Relaxed structures from a DFT study of the gas-phase ligand exchange TiBr4 + AlH3 → TiHBr3 + AlH2Br

They can include metastable forms and fragments. Learned potentials proposed many of the starting structures.

A free molecule (3 Br, 1 H and 1 Ti atoms, singlet), relaxed in ωB97X-D3(BJ):
5
pbc="F F F"
Ti 0.016 0.033 0.017
Br -0.23 -0.359 2.272
Br 2.174 -0.037 -0.781
Br -1.319 1.689 -0.866
H -0.641 -1.326 -0.642

The products' complex (1 Al, 4 Br, 3 H and 1 Ti atoms, singlet), relaxed in ωB97X-D3(BJ):
9
pbc="F F F"
Ti -0.048 1.162 -0.409
Br 0.283 -1.6 2.585
Br -0.315 2.055 -2.518
Br -0.072 2.66 1.337
Br -2.075 -0.347 -0.077
Al -0.136 -1.653 0.375
H -0.04 -2.933 -0.519
H 1.58 1.047 -0.516
H 0.821 -0.391 -0.257

An intermediate (1 Al, 4 Br, 3 H and 1 Ti atoms, singlet), relaxed in ωB97X-D3(BJ):
9
pbc="F F F"
Ti 0.15 0.018 1.24
Br -0.222 1.443 3.056
Br -0.751 1.811 -0.267
Br -1.114 -1.834 1.756
Br 2.411 -0.395 1.34
Al -0.223 -0.002 -1.783
H 0.28 -0.792 -0.403
H 1.035 0.399 -2.643
H -1.565 -0.649 -2.296
